Relaxed structures: In0.6875Ga0.3125Sb/In0.75Al0.25Sb on InSb(001)

Each layer is strained to the substrate's lattice, and an alloy is one quasirandom cell.

A superlattice of the two layers (Al5Ga6In37Sb48), relaxed in r2SCAN:
96
Lattice="9.2306 0 0 0 9.2306 0 0 0 37.7634" pbc="T T T"
In 0.011 0 0.79
Ga 4.609 0.001 0.784
In 0.012 4.615 0.766
In 4.607 4.615 0.763
Sb 2.418 0.002 2.333
Sb 6.816 0.01 2.306
Sb 6.923 4.603 2.348
Sb 2.311 4.614 2.379
In 6.884 6.923 3.922
In 2.349 2.307 3.985
In 6.884 2.307 3.976
In 2.352 6.925 3.977
Sb 9.209 6.933 5.504
Sb 9.229 2.3 5.551
Sb 4.644 6.824 5.623
Sb 4.619 2.41 5.667
In 4.637 9.213 7.142
In 9.202 9.21 7.143
Ga 4.634 4.638 7.171
In 9.205 4.638 7.151
Sb 6.819 4.617 8.74
Sb 2.404 4.71 8.658
Sb 2.306 9.136 8.702
Sb 6.917 0.002 8.787
In 2.333 2.309 10.185
Ga 6.876 2.306 10.195
Ga 2.345 6.924 10.181
Ga 6.888 6.927 10.188
Sb 9.127 2.318 11.634
Sb 0.001 6.91 11.553
Sb 4.7 2.218 11.745
Sb 4.617 7.008 11.666
In 4.637 4.634 13.228
In 9.207 4.638 13.214
Ga 4.636 9.208 13.22
In 9.21 9.207 13.213
Sb 2.409 9.229 14.722
Sb 2.302 4.612 14.793
Sb 6.927 4.633 14.848
Sb 6.82 9.206 14.771
In 2.341 2.293 16.386
In 6.891 2.291 16.406
In 2.341 6.933 16.382
In 6.891 6.935 16.446
Sb 0.008 2.28 17.977
Sb 0.018 6.948 17.985
Sb 4.608 2.39 18.066
Sb 4.598 6.838 18.076
In 0.012 0 19.629
In 4.605 -0.001 19.586
In 0.011 4.614 19.577
Al 4.606 4.614 19.585
Sb 2.405 4.624 21.128
Sb 6.828 4.617 21.098
Sb 2.33 9.221 21.228
Sb 6.903 9.228 21.195
In 2.368 2.331 22.78
In 6.867 2.331 22.763
In 2.369 6.898 22.824
In 6.869 6.898 22.772
Sb 9.228 2.317 24.295
Sb 9.212 6.914 24.335
Sb 4.623 2.31 24.483
Sb 4.644 6.921 24.521
Al 4.636 0.017 25.937
In 9.207 0.018 25.927
Al 4.637 4.599 25.927
In 9.207 4.598 25.922
Sb 2.402 0.001 27.421
Sb 2.395 4.614 27.386
Sb 6.826 0.088 27.505
Sb 6.834 4.528 27.472
In 2.356 2.327 29.023
Al 6.874 2.329 29.021
In 2.363 6.903 29.02
In 6.876 6.906 29.019
Sb 9.143 2.326 30.478
Sb 4.706 2.4 30.62
Sb 0.003 6.909 30.559
Sb 4.621 6.831 30.704
In 9.212 0.024 32.113
In 4.636 0.022 32.165
Al 4.636 4.595 32.188
In 9.214 4.595 32.176
Sb 2.296 0.019 33.717
Sb 2.404 4.595 33.695
Sb 6.83 4.613 33.741
Sb 6.938 0.001 33.765
In 2.342 6.928 35.317
In 2.341 2.302 35.353
In 6.894 2.303 35.374
In 6.895 6.926 35.372
Sb 0.01 2.31 36.929
Sb 0.018 6.919 36.921
Sb 4.609 2.208 37.027
Sb 4.603 7.022 37.02
